Relaxed structures: HfS3 on WSeTe

In the stack, the two sheets are strained by up to about 3% to share a cell.

The stack (Hf12S36Se11Te11W11), relaxed in r2SCAN+rVV10:
81
Lattice="8.9308 0 0 0.3641 12.4042 0 0 0 27.0067" pbc="T T F"
Se 1.911 0.375 6.993
Se 7.63 1.507 6.993
Se 4.414 2.634 6.997
Se 1.2 3.76 6.999
Se 6.914 4.887 7.003
Se 3.698 6.012 7.003
Se 0.482 7.137 7.003
Se 6.197 8.265 6.998
Se 2.984 9.39 6.994
Se 8.702 10.521 6.99
Se 5.489 11.652 6.993
W 8.922 -0.001 8.607
W 5.713 1.131 8.61
W 2.495 2.258 8.614
W 8.215 3.387 8.617
W 4.997 4.513 8.621
W 1.78 5.637 8.623
W 7.495 6.769 8.621
W 4.279 7.895 8.619
W 1.065 9.023 8.613
W 6.785 10.149 8.609
W 3.569 11.273 8.607
Te 1.91 0.369 10.466
Te 7.632 1.5 10.471
Te 4.416 2.623 10.476
Te 1.2 3.753 10.486
Te 6.916 4.886 10.486
Te 3.697 6.012 10.486
Te 0.48 7.145 10.484
Te 6.195 8.276 10.479
Te 2.978 9.398 10.476
Te 8.699 10.529 10.472
Te 5.488 11.652 10.465
S 8.076 3.111 14.114
S 5.163 5.185 14.131
S 1.033 5.575 14.138
S 2.244 7.258 14.135
S 8.255 9.316 14.129
S 4.14 9.709 14.141
S 1.217 11.782 14.129
S 2.068 1.057 14.153
S 6.852 1.438 14.153
S 3.937 3.512 14.156
S 7.052 7.628 14.153
S 5.352 11.392 14.171
Hf 8.929 1.249 15.699
Hf 6.016 3.319 15.7
Hf 3.1 5.387 15.703
Hf 9.116 7.45 15.701
Hf 6.2 9.512 15.707
Hf 3.28 11.582 15.707
S 4.469 1.249 16.586
S 1.55 3.316 16.584
S 7.568 5.385 16.584
S 4.652 7.449 16.585
S 1.733 9.517 16.583
S 7.751 11.587 16.584
S 1.459 0.215 17.556
S 7.478 2.287 17.553
S 4.561 4.35 17.555
S 1.642 6.416 17.556
S 7.662 8.487 17.557
S 4.743 10.55 17.558
Hf 5.926 0.215 18.439
Hf 3.009 2.283 18.439
Hf 9.023 4.35 18.44
Hf 6.108 6.417 18.439
Hf 3.192 8.485 18.439
Hf 9.206 10.553 18.441
S 7.99 0.024 19.998
S 3.859 0.412 19.999
S 5.078 2.088 19.995
S 0.943 2.476 19.999
S 2.158 4.156 19.997
S 6.957 4.547 20
S 8.172 6.226 19.998
S 4.041 6.614 19.999
S 5.261 8.29 19.996
S 1.125 8.678 19.999
S 2.34 10.358 19.997
S 7.139 10.749 20
